Relaxed point defects in Zn2OS (I-42d)

Each is one defect in a periodic cell, named by the atoms that it adds and removes. Nearby atoms may have rearranged, and its site needn't be the most stable one. Unless it was free, the lattice is the bulk crystal's, which may come from another functional.

O in place of one Zn atom (O17S16Zn31, charge -1, atomic moments summing to 0.8 μB), loosely relaxed in r2SCAN:
64
Lattice="-9.9163 0 0 0 -9.9163 0 -4.9581 -4.9581 9.9008" pbc="T T T"
S -2.479 -7.393 0.033
O -9.892 -4.964 0.021
O -4.954 -4.97 0.014
S -7.357 -2.541 0.036
O -9.088 -9.651 0.08
S -7.436 -7.486 0.085
Zn -3.992 -8.661 1.242
Zn -5.941 -6.222 1.23
Zn -0.881 -6.257 1.287
Zn -8.932 -3.726 1.261
Zn -4.038 -3.726 1.275
Zn -5.914 -1.198 1.278
Zn -1.14 -1.332 1.381
S -7.443 -9.834 2.363
S -2.533 -9.891 2.548
O -4.934 -7.416 2.492
S -7.403 -4.944 2.498
S -2.484 -4.933 2.469
O -9.914 -2.483 2.485
O -4.956 -2.459 2.511
O -9.993 -7.288 2.659
Zn -8.623 -11.337 3.624
Zn -11.118 -8.381 3.714
Zn -6.218 -8.405 3.668
Zn -8.643 -6.475 3.717
Zn -3.689 -6.458 3.722
Zn -11.163 -3.452 3.735
Zn -6.192 -3.432 3.74
Zn -3.746 -11.416 3.771
O -7.426 -12.338 4.931
S -9.892 -9.921 4.944
S -9.883 -4.908 4.947
O -12.391 -12.376 4.974
S -4.985 -9.879 4.971
O -12.405 -7.44 4.981
O -7.396 -7.427 4.973
S -4.941 -4.943 4.973
Zn -11.362 -6.199 6.127
Zn -8.424 -3.656 6.145
Zn -11.402 -11.138 6.193
Zn -6.455 -11.138 6.208
Zn -8.373 -8.682 6.173
Zn -3.448 -8.672 6.223
Zn -6.442 -6.188 6.214
Zn -3.42 -3.723 6.21
S -4.955 -12.404 7.439
S -9.882 -12.344 7.443
O -12.399 -9.942 7.442
O -7.401 -9.89 7.446
S -9.913 -7.466 7.4
O -12.269 -4.931 7.366
O -7.504 -4.949 7.369
S -4.909 -7.399 7.473
Zn -6.347 -13.811 8.571
Zn -13.374 -5.981 8.61
Zn -8.7 -5.936 8.639
Zn -11.138 -13.826 8.698
Zn -13.589 -10.958 8.743
Zn -8.641 -10.842 8.689
Zn -11.133 -8.989 8.656
Zn -6.151 -8.93 8.699
O -5.484 -5.218 9.745
O -9.887 -14.865 9.889
S -7.51 -7.476 9.895

S in place of one Zn atom (O16S17Zn31, charge +2), loosely relaxed in r2SCAN:
64
Lattice="-9.9163 0 0 0 -9.9163 0 -4.9581 -4.9581 9.9008" pbc="T T T"
O -4.938 -9.91 0.017
S -2.533 -2.52 0
S -7.461 -7.512 0.103
Zn -1.167 -5.998 1.03
Zn -0.935 -1.273 1.112
Zn -3.965 -8.663 1.248
Zn -8.927 -3.689 1.221
Zn -4.024 -3.734 1.237
Zn -5.871 -1.291 1.153
Zn -5.855 -6.154 1.309
S -8.883 -8.437 1.418
S -2.431 -9.94 2.41
S -7.496 -9.72 2.423
O -9.422 -7.415 2.435
O -9.916 -2.465 2.434
O -4.926 -7.431 2.486
S -2.494 -4.96 2.507
S -7.395 -4.903 2.452
O -4.98 -2.457 2.46
Zn -8.741 -11.447 3.694
Zn -3.685 -11.442 3.66
Zn -11.151 -3.41 3.68
Zn -6.187 -3.411 3.741
Zn -6.121 -8.31 3.791
Zn -3.712 -6.457 3.755
Zn -8.464 -6.259 3.908
Zn -11.388 -8.687 3.979
O -7.478 -12.361 4.921
S -4.999 -9.975 4.865
S -9.953 -4.931 4.94
S -4.957 -4.938 4.95
O -2.47 -2.468 4.924
S -9.867 -9.942 5.005
O -2.533 -7.473 4.998
O -7.377 -7.42 5.013
Zn -11.441 -11.196 6.206
Zn -6.485 -11.168 6.195
Zn -3.523 -8.773 6.202
Zn -8.376 -8.647 6.232
Zn -11.42 -6.228 6.177
Zn -8.448 -3.683 6.196
Zn -3.431 -3.711 6.167
Zn -6.424 -6.144 6.256
S -4.948 -12.4 7.408
O -12.409 -9.959 7.444
O -7.45 -9.941 7.428
S -4.976 -7.516 7.367
S -9.924 -7.438 7.421
O -12.393 -4.979 7.384
O -7.478 -4.932 7.399
S -9.997 -12.417 7.502
Zn -11.143 -14.054 8.63
Zn -6.157 -13.957 8.625
Zn -13.697 -10.879 8.63
Zn -11.152 -8.959 8.649
Zn -6.234 -8.913 8.631
Zn -13.625 -6.017 8.555
Zn -8.65 -5.935 8.649
Zn -8.681 -10.904 8.66
O -5.029 -5.191 9.655
S -7.416 -12.436 9.869
O -9.931 -9.95 9.895
O -14.855 -9.873 9.874
S -12.377 -7.428 9.883

S in place of one Zn atom (O16S17Zn31, charge +1, atomic moments summing to 0.7 μB), loosely relaxed in r2SCAN:
64
Lattice="-9.9163 0 0 0 -9.9163 0 -4.9581 -4.9581 9.9008" pbc="T T T"
O -4.972 -5.009 0
S -2.506 -2.514 0.018
O -4.937 -0.014 0.013
S -7.528 -7.473 0.11
Zn -1.099 -6.046 1.12
Zn -3.974 -8.675 1.237
S -9.187 -8.228 1.209
Zn -8.923 -3.689 1.214
Zn -4.017 -3.746 1.234
Zn -5.904 -1.271 1.236
Zn -0.892 -1.258 1.15
Zn -5.87 -6.17 1.32
S -2.418 -9.925 2.42
O -9.646 -7.205 2.372
S -7.393 -9.907 2.45
O -4.941 -7.454 2.484
S -2.5 -4.962 2.51
S -7.392 -4.895 2.465
O -9.898 -2.478 2.452
O -4.94 -2.492 2.476
Zn -8.636 -11.429 3.658
Zn -3.675 -11.444 3.669
Zn -6.178 -8.434 3.725
Zn -3.734 -6.475 3.743
Zn -11.132 -3.422 3.689
Zn -6.176 -3.408 3.753
Zn -11.323 -8.623 3.94
Zn -8.503 -6.309 3.852
S -4.936 -9.963 4.908
S -9.934 -4.942 4.949
O -12.374 -2.479 4.93
O -7.457 -12.389 4.969
S -9.863 -9.956 4.974
O -2.507 -7.451 4.988
O -7.388 -7.444 4.97
S -4.954 -4.95 4.963
Zn -11.429 -11.187 6.194
Zn -6.452 -11.166 6.189
Zn -8.377 -8.662 6.199
Zn -3.49 -8.732 6.207
Zn -11.403 -6.217 6.192
Zn -6.449 -6.177 6.222
Zn -8.449 -3.691 6.211
Zn -3.426 -3.713 6.176
S -4.939 -12.4 7.423
O -12.391 -9.945 7.431
O -7.447 -9.942 7.417
S -9.905 -7.452 7.417
S -4.981 -7.502 7.376
O -12.386 -4.976 7.402
O -7.473 -4.953 7.402
S -10.01 -12.425 7.509
Zn -6.179 -13.947 8.631
Zn -13.675 -10.853 8.636
Zn -8.683 -10.905 8.648
Zn -6.234 -8.926 8.639
Zn -13.62 -6.017 8.578
Zn -11.169 -14.035 8.686
Zn -11.134 -8.969 8.652
Zn -8.651 -5.949 8.665
O -5.011 -5.155 9.676
S -7.435 -12.41 9.872
O -4.951 -9.872 9.877
S -12.36 -7.449 9.871

Zn in place of one O atom (O15S16Zn33, charge +2), loosely relaxed in r2SCAN:
64
Lattice="-9.9163 0 0 0 -9.9163 0 -4.9581 -4.9581 9.9008" pbc="T T T"
S -2.481 -7.406 0.027
O -9.91 -4.955 0.015
S -7.427 -2.501 0.021
Zn -4.02 -8.68 1.215
Zn -5.897 -6.192 1.232
Zn -4.018 -3.74 1.243
Zn -5.89 -1.24 1.215
Zn -0.952 -6.172 1.264
Zn -8.942 -3.747 1.265
Zn -8.655 -8.398 1.574
Zn -1.279 -1.565 1.594
S -7.392 -9.963 2.518
S -2.511 -9.874 2.503
O -4.957 -7.447 2.455
S -2.501 -4.969 2.468
S -7.401 -4.95 2.467
O -4.948 -2.472 2.462
O -9.91 -7.356 2.559
O -9.915 -2.579 2.565
Zn -8.7 -11.433 3.74
Zn -3.75 -11.436 3.73
Zn -11.138 -8.397 3.748
Zn -6.158 -8.386 3.732
Zn -3.73 -6.485 3.71
Zn -6.179 -3.43 3.714
Zn -8.609 -6.392 3.771
Zn -11.214 -3.532 3.791
O -7.422 -12.377 4.94
O -2.487 -12.38 4.95
S -4.931 -9.888 4.94
O -7.417 -7.441 4.949
O -2.485 -7.444 4.947
S -9.91 -4.964 4.948
S -4.952 -4.955 4.942
S -9.916 -9.913 4.951
Zn -6.468 -11.099 6.137
Zn -11.35 -6.255 6.125
Zn -8.485 -3.652 6.107
Zn -11.441 -11.137 6.186
Zn -8.388 -8.685 6.177
Zn -3.422 -8.702 6.176
Zn -6.473 -6.171 6.154
Zn -3.444 -3.729 6.152
O -12.309 -4.954 7.334
O -7.527 -4.95 7.331
S -9.923 -12.366 7.424
S -4.919 -12.342 7.375
O -12.401 -9.913 7.441
O -7.421 -9.916 7.422
S -9.902 -7.465 7.43
S -4.997 -7.466 7.391
Zn -6.521 -13.563 8.281
Zn -13.338 -6.21 8.328
Zn -11.125 -13.909 8.63
Zn -8.68 -10.852 8.646
Zn -8.698 -5.915 8.634
Zn -13.634 -10.855 8.685
Zn -11.134 -8.977 8.658
Zn -6.189 -8.983 8.675
S -12.375 -12.397 9.873
O -9.908 -9.923 9.898
S -7.462 -7.446 9.87
O -9.912 -4.957 9.879
Zn -5.023 -4.973 9.892

Zn in place of one O atom (O15S16Zn33, charge +4), loosely relaxed in r2SCAN:
64
Lattice="-9.9163 0 0 0 -9.9163 0 -4.9581 -4.9581 9.9008" pbc="T T T"
S -7.427 -2.489 0.033
Zn -4.156 -8.7 1.226
Zn -5.866 -6.188 1.204
Zn -0.977 -5.943 1.24
Zn -4.009 -3.721 1.199
Zn -5.881 -1.263 1.204
Zn -1.199 -8.638 1.319
Zn -8.922 -3.707 1.257
Zn -8.4 -8.277 1.595
Zn -1.332 -1.686 1.624
O -9.981 -7.463 2.41
S -7.424 -5.001 2.42
O -4.961 -2.506 2.449
S -7.394 -9.984 2.493
O -4.967 -7.449 2.468
S -2.539 -4.957 2.485
S -2.518 -9.896 2.57
O -9.91 -2.591 2.577
Zn -8.689 -11.447 3.727
Zn -6.147 -8.443 3.738
Zn -3.757 -6.485 3.738
Zn -6.222 -3.483 3.683
Zn -3.851 -11.635 3.84
Zn -8.547 -6.389 3.802
Zn -11.189 -3.554 3.815
Zn -11.107 -8.379 4.016
S -4.914 -9.946 4.931
O -7.402 -7.477 4.93
S -9.92 -5.036 4.919
S -4.96 -4.938 4.94
O -7.422 -2.486 4.913
S -9.881 -9.952 4.979
O -2.522 -7.417 4.997
O -12.383 -2.498 4.968
Zn -8.494 -3.69 6.042
Zn -6.463 -11.154 6.133
Zn -6.463 -6.188 6.132
Zn -11.444 -11.163 6.21
Zn -8.368 -8.681 6.176
Zn -3.474 -8.707 6.201
Zn -11.352 -6.243 6.177
Zn -3.436 -3.764 6.183
O -7.545 -4.982 7.288
S -9.881 -12.397 7.404
S -4.892 -12.363 7.408
O -12.402 -9.914 7.421
O -7.394 -9.928 7.402
S -9.903 -7.495 7.425
S -5.002 -7.429 7.399
O -12.307 -4.957 7.366
Zn -6.522 -13.593 8.156
Zn -13.312 -6.244 8.332
Zn -8.768 -10.74 8.513
Zn -11.1 -13.921 8.616
Zn -6.189 -8.946 8.632
Zn -8.711 -5.927 8.595
Zn -13.629 -10.822 8.677
Zn -11.177 -8.966 8.661
S -12.32 -12.363 9.798
S -7.455 -7.417 9.842
S -7.46 -12.41 9.868
O -14.856 -9.855 9.88
O -9.894 -9.917 9.87
O -9.907 -4.982 9.869

Zn in place of one O atom (O15S16Zn33, charge +1, atomic moments summing to 0.6 μB), relaxed in r2SCAN:
64
Lattice="-9.9163 0 0 0 -9.9163 0 -4.9581 -4.9581 9.9008" pbc="T T T"
S -7.491 -7.493 0.045
O -9.911 -4.95 0.025
S -2.433 -2.418 0.047
Zn -3.998 -8.646 1.183
Zn -5.93 -6.199 1.21
Zn -0.943 -6.231 1.229
Zn -3.987 -3.724 1.227
Zn -5.897 -1.247 1.196
Zn -8.958 -3.701 1.253
Zn -8.805 -8.628 1.586
Zn -1.134 -1.393 1.671
O -4.947 -7.42 2.438
S -2.488 -4.999 2.435
S -7.411 -4.93 2.448
O -4.953 -2.488 2.452
S -7.32 -9.983 2.569
S -2.579 -9.846 2.554
O -9.921 -7.385 2.564
O -9.895 -2.587 2.622
Zn -3.764 -11.447 3.728
Zn -6.132 -8.373 3.723
Zn -3.709 -6.485 3.71
Zn -8.624 -6.409 3.725
Zn -6.189 -3.43 3.719
Zn -8.67 -11.427 3.757
Zn -11.154 -8.393 3.758
Zn -11.215 -3.559 3.771
S -4.932 -9.888 4.943
O -7.426 -7.443 4.919
S -9.906 -4.979 4.939
S -4.95 -4.961 4.936
O -2.477 -2.471 4.927
O -7.416 -12.381 4.971
S -9.915 -9.908 4.96
O -12.394 -7.431 4.979
Zn -6.481 -11.07 6.15
Zn -6.479 -6.192 6.139
Zn -8.497 -3.657 6.121
Zn -3.444 -3.718 6.144
Zn -11.45 -11.142 6.184
Zn -8.392 -8.659 6.18
Zn -3.416 -8.718 6.183
Zn -11.331 -6.243 6.158
S -4.891 -12.268 7.313
S -5.022 -7.525 7.348
O -7.543 -4.967 7.28
O -12.312 -4.937 7.32
S -9.945 -12.366 7.439
O -7.436 -9.891 7.439
O -12.386 -9.914 7.46
S -9.881 -7.45 7.466
Zn -6.329 -13.717 8.221
Zn -13.486 -6.107 8.282
Zn -11.166 -13.895 8.662
Zn -13.624 -10.871 8.71
Zn -8.669 -10.868 8.658
Zn -6.207 -8.957 8.711
Zn -11.147 -8.943 8.68
Zn -8.647 -5.897 8.66
S -7.386 -12.425 9.836
O -9.909 -9.916 9.899
S -12.439 -7.393 9.869
Zn -5.088 -5 9.866
O -9.912 -4.948 9.874

Zn in place of one O atom (O15S16Zn33, charge +3, atomic moments summing to 0.6 μB), loosely relaxed in r2SCAN:
64
Lattice="-9.9163 0 0 0 -9.9163 0 -4.9581 -4.9581 9.9008" pbc="T T T"
S -2.509 -7.438 0
S -7.451 -2.473 0.035
Zn -1.025 -8.904 1.048
Zn -4.133 -8.671 1.232
Zn -5.892 -6.164 1.237
Zn -4.007 -3.726 1.222
Zn -5.884 -1.264 1.214
Zn -0.978 -6.044 1.253
Zn -8.942 -3.724 1.261
Zn -8.505 -8.454 1.49
Zn -1.211 -1.553 1.523
O -9.986 -7.481 2.414
S -7.445 -4.986 2.449
S -7.349 -9.984 2.542
S -2.549 -9.866 2.549
O -4.969 -7.424 2.482
S -2.52 -4.956 2.484
O -4.959 -2.502 2.465
O -9.913 -2.562 2.566
Zn -8.688 -11.44 3.743
Zn -3.741 -6.465 3.739
Zn -8.636 -6.45 3.733
Zn -6.223 -3.474 3.693
Zn -3.803 -11.552 3.793
Zn -6.139 -8.404 3.762
Zn -11.192 -3.522 3.792
Zn -11.139 -8.38 3.886
O -7.434 -7.458 4.925
S -9.914 -5.011 4.914
S -4.968 -4.942 4.946
O -7.422 -2.479 4.934
O -12.39 -12.397 4.965
S -9.907 -9.927 4.96
S -4.909 -9.921 4.961
O -2.505 -7.419 4.985
Zn -6.468 -11.141 6.148
Zn -6.485 -6.188 6.127
Zn -8.465 -3.704 6.077
Zn -11.445 -11.141 6.205
Zn -8.388 -8.679 6.179
Zn -3.447 -8.682 6.217
Zn -11.356 -6.227 6.16
Zn -3.443 -3.744 6.169
O -7.523 -4.976 7.327
S -9.893 -12.394 7.393
S -4.909 -12.362 7.407
O -12.403 -9.91 7.444
O -7.413 -9.92 7.414
S -9.91 -7.473 7.435
S -5.016 -7.429 7.403
O -12.323 -4.948 7.365
Zn -6.431 -13.679 8.28
Zn -13.363 -6.196 8.355
Zn -11.104 -13.913 8.618
Zn -8.747 -10.791 8.557
Zn -8.702 -5.928 8.624
Zn -13.637 -10.842 8.687
Zn -11.172 -8.952 8.675
Zn -6.201 -8.949 8.656
S -12.321 -12.366 9.831
O -9.9 -9.915 9.882
O -4.958 -9.882 9.897
S -7.457 -7.422 9.874
O -9.913 -4.97 9.881

Zn in place of one S atom (O16S15Zn33, charge +2), relaxed in r2SCAN:
64
Lattice="-9.9163 0 0 0 -9.9163 0 -4.9581 -4.9581 9.9008" pbc="T T T"
S -7.42 -7.44 0.001
O -4.952 -4.96 0.004
S -2.492 -2.477 -0.001
Zn -8.966 -8.667 1.202
Zn -3.956 -8.708 1.238
Zn -5.898 -6.219 1.234
Zn -0.983 -6.176 1.199
Zn -8.922 -3.741 1.211
Zn -4.011 -3.703 1.239
Zn -0.94 -1.253 1.199
Zn -5.96 -1.214 1.241
S -7.52 -9.903 2.535
S -2.391 -9.933 2.529
O -4.939 -7.471 2.466
O -9.9 -7.412 2.467
S -7.414 -4.955 2.46
S -2.493 -4.969 2.459
O -9.918 -2.5 2.473
O -4.976 -2.451 2.466
Zn -11.333 -8.144 3.529
Zn -8.51 -11.666 3.556
Zn -3.742 -11.423 3.701
Zn -6.166 -8.414 3.708
Zn -8.651 -6.434 3.704
Zn -3.764 -6.442 3.696
Zn -11.174 -3.482 3.701
Zn -6.157 -3.474 3.701
S -4.955 -9.919 4.948
O -7.406 -7.42 4.933
S -9.916 -4.96 4.942
S -4.952 -4.954 4.947
O -2.497 -2.493 4.931
Zn -9.91 -9.898 4.96
O -2.49 -7.415 4.954
O -7.424 -2.503 4.962
Zn -6.434 -11.182 6.192
Zn -3.48 -8.652 6.188
Zn -11.419 -6.176 6.187
Zn -6.438 -6.15 6.196
Zn -3.466 -3.76 6.194
Zn -8.416 -3.748 6.187
Zn -11.675 -11.324 6.344
Zn -8.143 -8.508 6.344
S -4.945 -12.415 7.431
S -9.906 -12.313 7.36
O -12.416 -9.906 7.419
O -7.406 -9.925 7.423
S -9.925 -7.528 7.357
S -4.963 -7.417 7.43
O -7.467 -4.976 7.424
O -12.36 -4.944 7.423
Zn -11.128 -13.878 8.659
Zn -6.213 -13.93 8.654
Zn -13.652 -10.906 8.689
Zn -8.663 -10.866 8.689
Zn -11.162 -8.973 8.691
Zn -6.169 -8.925 8.689
Zn -8.706 -5.96 8.653
Zn -13.613 -5.903 8.656
S -7.437 -12.411 9.892
O -14.867 -9.914 9.896
S -12.392 -7.424 9.889
O -9.918 -4.965 9.897
O -4.954 -4.958 9.885

Zn in place of one S atom (O16S15Zn33, charge +4), loosely relaxed in r2SCAN:
64
Lattice="-9.9163 0 0 0 -9.9163 0 -4.9581 -4.9581 9.9008" pbc="T T T"
S -7.395 -7.433 0.005
O -4.957 -4.952 0.028
O -0.018 -4.93 0.025
S -2.494 -2.473 0.022
S -7.462 -2.443 0.004
Zn -0.928 -1.223 1.025
Zn -4.122 -8.552 1.116
Zn -8.953 -8.642 1.184
Zn -0.991 -6.204 1.157
Zn -8.898 -3.754 1.184
Zn -4.024 -3.69 1.235
Zn -5.99 -1.178 1.213
Zn -5.95 -6.16 1.252
O -9.874 -7.38 2.442
S -2.557 -5.064 2.417
O -4.996 -2.435 2.435
S -2.313 -9.807 2.531
O -4.996 -7.457 2.47
S -7.442 -4.902 2.503
S -7.556 -9.886 2.55
O -9.975 -2.423 2.66
Zn -11.301 -7.944 3.548
Zn -8.32 -1.81 3.534
Zn -3.904 -11.373 3.679
Zn -6.196 -8.423 3.724
Zn -8.612 -6.466 3.699
Zn -3.817 -6.496 3.733
Zn -11.162 -3.885 3.732
Zn -6.102 -3.487 3.718
Zn -11.107 -11.219 3.794
O -12.314 -12.321 4.867
O -7.405 -7.429 4.95
S -4.942 -9.877 4.97
O -2.497 -7.41 4.982
S -9.851 -5.061 5.039
S -4.924 -4.946 4.958
O -7.347 -2.512 5
Zn -6.413 -11.146 6.22
Zn -3.467 -8.641 6.23
Zn -6.438 -6.148 6.194
Zn -3.484 -3.8 6.249
Zn -8.37 -3.729 6.195
Zn -11.418 -6.233 6.255
Zn -8.126 -8.483 6.384
Zn -11.783 -11.374 6.55
S -9.882 -12.262 7.291
S -4.897 -12.378 7.431
O -7.405 -9.921 7.436
S -9.926 -7.574 7.385
S -4.968 -7.399 7.439
O -7.458 -4.975 7.426
O -12.335 -4.938 7.427
O -12.449 -9.874 7.488
Zn -6.202 -13.907 8.607
Zn -11.099 -13.842 8.616
Zn -8.706 -5.962 8.636
Zn -13.602 -5.892 8.64
Zn -8.679 -10.837 8.687
Zn -11.166 -8.958 8.732
Zn -6.171 -8.913 8.681
Zn -13.663 -10.883 8.756
O -4.93 -14.826 9.844
S -7.449 -12.429 9.857
O -9.918 -4.948 9.88

Zn in place of one S atom (O16S15Zn33, charge -2), loosely relaxed in r2SCAN:
64
Lattice="-9.9163 0 0 0 -9.9163 0 -4.9581 -4.9581 9.9008" pbc="T T T"
O -0.013 -4.859 0.026
S -7.454 -2.504 0.013
Zn -1.059 -6.113 1.126
Zn -8.96 -8.688 1.201
Zn -4.018 -8.733 1.16
Zn -5.965 -6.201 1.202
Zn -3.993 -3.717 1.195
Zn -5.962 -1.26 1.237
Zn -8.967 -3.657 1.347
Zn -0.964 -1.225 1.308
O -9.936 -7.328 2.221
O -4.954 -7.442 2.399
O -4.984 -2.51 2.442
S -7.454 -9.924 2.469
S -2.514 -9.889 2.461
S -7.489 -5.021 2.485
S -2.484 -4.905 2.461
O -9.877 -2.369 2.596
Zn -11.172 -8.135 3.611
Zn -3.725 -11.462 3.685
Zn -6.142 -8.425 3.652
Zn -8.777 -6.65 3.73
Zn -3.809 -6.39 3.654
Zn -6.268 -3.456 3.661
Zn -11.106 -3.414 3.752
Zn -8.647 -11.134 4.139
S -4.958 -9.958 4.931
O -7.323 -7.424 4.893
O -2.636 -7.284 4.906
S -5.035 -4.93 4.923
O -2.586 -2.62 4.919
S -9.916 -5.005 4.951
O -7.395 -2.54 5
Zn -10.28 -9.604 5.094
Zn -8.175 -8.938 5.887
Zn -3.191 -8.855 6.023
Zn -11.57 -11.182 6.128
Zn -6.429 -11.206 6.22
Zn -11.436 -6.262 6.169
Zn -6.435 -6.23 6.193
Zn -8.425 -3.755 6.19
Zn -3.487 -3.816 6.193
S -9.886 -7.625 7.297
S -4.877 -7.495 7.32
S -9.955 -12.438 7.398
O -12.411 -5.03 7.422
O -7.455 -5.016 7.42
S -4.948 -12.452 7.476
O -7.367 -9.945 7.466
O -12.502 -9.974 7.594
Zn -11.157 -13.961 8.622
Zn -8.717 -10.881 8.585
Zn -6.15 -8.882 8.618
Zn -13.674 -6.001 8.646
Zn -8.723 -6.044 8.579
Zn -6.239 -13.952 8.673
Zn -11.192 -8.98 8.654
Zn -13.707 -10.909 8.774
S -7.498 -12.406 9.845
O -9.937 -5.058 9.839
S -12.377 -12.455 9.877
O -9.92 -9.93 9.889
S -7.417 -7.425 9.891
O -4.973 -5 9.885

Zn in place of one S atom (O16S15Zn33, charge -4), loosely relaxed in r2SCAN:
64
Lattice="-9.9163 0 0 0 -9.9163 0 -4.9581 -4.9581 9.9008" pbc="T T T"
S -7.451 -7.487 0.003
S -2.506 -7.418 0.015
O -0.064 -4.999 0.019
Zn -8.908 -3.779 1.128
Zn -3.972 -8.721 1.245
Zn -5.904 -6.218 1.188
Zn -3.911 -3.768 1.243
Zn -5.872 -1.271 1.223
Zn -0.962 -1.242 1.233
Zn -8.993 -8.686 1.299
Zn -1.048 -6.172 1.329
O -9.815 -2.511 2.221
S -7.353 -9.907 2.413
O -4.932 -7.426 2.447
S -7.416 -4.991 2.427
S -2.443 -9.895 2.496
O -9.936 -7.422 2.487
O -4.937 -2.522 2.452
S -2.423 -4.846 2.565
Zn -8.539 -11.506 3.642
Zn -3.644 -6.437 3.638
Zn -3.709 -11.437 3.682
Zn -6.178 -8.376 3.696
Zn -8.718 -6.445 3.722
Zn -6.111 -3.542 3.683
Zn -11.014 -8.453 3.972
Zn -10.754 -2.696 4.129
S -4.957 -9.894 4.927
O -7.401 -7.379 4.898
S -4.978 -5.067 4.946
S -9.933 -4.868 4.911
O -7.283 -2.601 4.923
Zn -9.973 -10.307 4.978
O -2.498 -7.367 4.967
O -2.692 -2.555 4.997
Zn -8.48 -8.806 5.903
Zn -6.589 -11.075 6.106
Zn -11.756 -10.988 6.19
Zn -3.382 -8.7 6.163
Zn -11.394 -6.15 6.169
Zn -6.494 -6.235 6.216
Zn -3.541 -3.799 6.201
Zn -8.394 -3.693 6.176
S -9.95 -12.396 7.422
S -5.037 -12.393 7.392
S -4.953 -7.455 7.435
S -9.876 -7.423 7.354
O -12.423 -4.977 7.429
O -7.425 -4.953 7.419
O -7.431 -9.885 7.453
O -12.578 -9.871 7.648
Zn -11.127 -13.93 8.638
Zn -8.683 -10.883 8.603
Zn -11.1 -8.953 8.592
Zn -8.698 -5.921 8.616
Zn -6.224 -13.883 8.678
Zn -13.747 -10.975 8.742
Zn -6.222 -8.957 8.677
Zn -13.64 -5.947 8.682
O -4.958 -14.853 9.88
O -9.898 -9.914 9.888
S -12.329 -7.439 9.858
S -7.454 -7.401 9.876
O -9.905 -4.983 9.888

Zn in place of one S atom (O16S15Zn33, charge +1, atomic moments summing to 0.6 μB), relaxed in r2SCAN:
64
Lattice="-9.9163 0 0 0 -9.9163 0 -4.9581 -4.9581 9.9008" pbc="T T T"
S -2.481 -2.467 0.005
Zn -8.974 -8.658 1.22
Zn -3.966 -8.706 1.234
Zn -5.914 -6.211 1.223
Zn -0.993 -6.176 1.202
Zn -8.917 -3.739 1.229
Zn -4.005 -3.698 1.23
Zn -5.967 -1.218 1.244
Zn -0.94 -1.235 1.232
O -9.93 -7.397 2.432
S -7.521 -9.923 2.521
S -2.422 -9.905 2.509
O -4.956 -7.463 2.451
S -7.422 -4.975 2.471
S -2.492 -4.945 2.455
O -9.892 -2.491 2.47
O -4.974 -2.456 2.459
Zn -8.591 -11.6 3.726
Zn -3.729 -11.414 3.681
Zn -6.185 -8.421 3.685
Zn -11.216 -8.233 3.701
Zn -8.694 -6.47 3.697
Zn -3.755 -6.449 3.672
Zn -11.143 -3.462 3.696
Zn -6.156 -3.48 3.691
Zn -9.883 -9.86 4.88
S -4.961 -9.919 4.94
O -7.413 -7.426 4.931
S -9.917 -4.961 4.95
S -4.948 -4.959 4.938
O -2.491 -2.489 4.924
O -2.549 -7.368 4.96
O -7.367 -2.554 4.98
Zn -6.439 -11.184 6.188
Zn -3.467 -8.654 6.169
Zn -11.438 -6.183 6.176
Zn -6.439 -6.157 6.185
Zn -3.463 -3.756 6.183
Zn -8.406 -3.747 6.188
Zn -11.616 -11.303 6.3
Zn -8.162 -8.545 6.32
S -4.936 -12.41 7.435
S -9.911 -12.346 7.387
O -12.402 -9.914 7.402
O -7.398 -9.927 7.435
S -9.916 -7.513 7.364
S -4.967 -7.426 7.427
O -7.458 -4.981 7.427
O -12.373 -4.949 7.424
Zn -11.135 -13.889 8.66
Zn -6.209 -13.923 8.656
Zn -13.641 -10.894 8.686
Zn -8.668 -10.867 8.677
Zn -11.157 -8.97 8.672
Zn -6.171 -8.927 8.695
Zn -8.703 -5.958 8.655
Zn -13.624 -5.907 8.657
S -12.386 -12.402 9.898
S -7.447 -12.405 9.88
O -14.862 -9.909 9.896
O -9.912 -9.914 9.898
S -12.391 -7.434 9.879
O -9.925 -4.973 9.894
O -4.955 -4.954 9.887

Zn in place of one S atom (O16S15Zn33, charge +3, atomic moments summing to 0.6 μB), loosely relaxed in r2SCAN:
64
Lattice="-9.9163 0 0 0 -9.9163 0 -4.9581 -4.9581 9.9008" pbc="T T T"
S -7.416 -7.44 0.014
O -4.966 -4.958 0.014
O -9.919 -4.934 0.024
S -7.468 -2.446 0.003
Zn -4.082 -8.597 1.148
Zn -0.944 -1.258 1.073
Zn -8.962 -8.672 1.193
Zn -0.975 -6.204 1.179
Zn -8.942 -3.709 1.229
Zn -4.023 -3.707 1.236
Zn -5.976 -1.208 1.234
Zn -5.952 -6.167 1.251
S -2.528 -5.03 2.425
O -4.998 -2.464 2.449
S -7.522 -9.892 2.536
S -2.396 -9.891 2.486
O -9.899 -7.424 2.461
O -4.981 -7.449 2.466
S -7.462 -4.925 2.491
O -9.999 -2.4 2.596
Zn -8.431 -11.609 3.636
Zn -11.313 -8.085 3.555
Zn -3.84 -11.421 3.681
Zn -6.179 -8.418 3.719
Zn -8.646 -6.472 3.707
Zn -3.786 -6.474 3.718
Zn -11.183 -3.701 3.702
Zn -6.158 -3.485 3.713
Zn -10.905 -10.932 3.992
O -12.316 -12.311 4.855
S -4.942 -9.909 4.949
O -7.411 -7.434 4.944
O -2.498 -7.429 4.963
S -9.894 -5.011 4.983
S -4.922 -4.934 4.953
O -7.38 -2.508 4.999
Zn -6.414 -11.163 6.219
Zn -3.471 -8.662 6.211
Zn -11.424 -6.211 6.214
Zn -6.431 -6.154 6.184
Zn -8.391 -3.748 6.19
Zn -3.435 -3.743 6.203
Zn -8.145 -8.501 6.367
Zn -11.617 -11.29 6.464
S -4.902 -12.393 7.428
S -9.878 -12.336 7.376
O -7.414 -9.928 7.428
S -9.933 -7.555 7.36
S -4.97 -7.421 7.425
O -7.454 -4.983 7.42
O -12.353 -4.942 7.415
O -12.427 -9.888 7.466
Zn -6.2 -13.914 8.612
Zn -8.707 -5.96 8.634
Zn -13.621 -5.901 8.625
Zn -11.135 -13.876 8.653
Zn -13.649 -10.886 8.731
Zn -8.671 -10.853 8.695
Zn -11.169 -8.947 8.721
Zn -6.17 -8.93 8.682
S -7.436 -12.427 9.871
S -7.465 -7.448 9.898
O -9.922 -4.968 9.892
O -4.948 -4.941 9.855
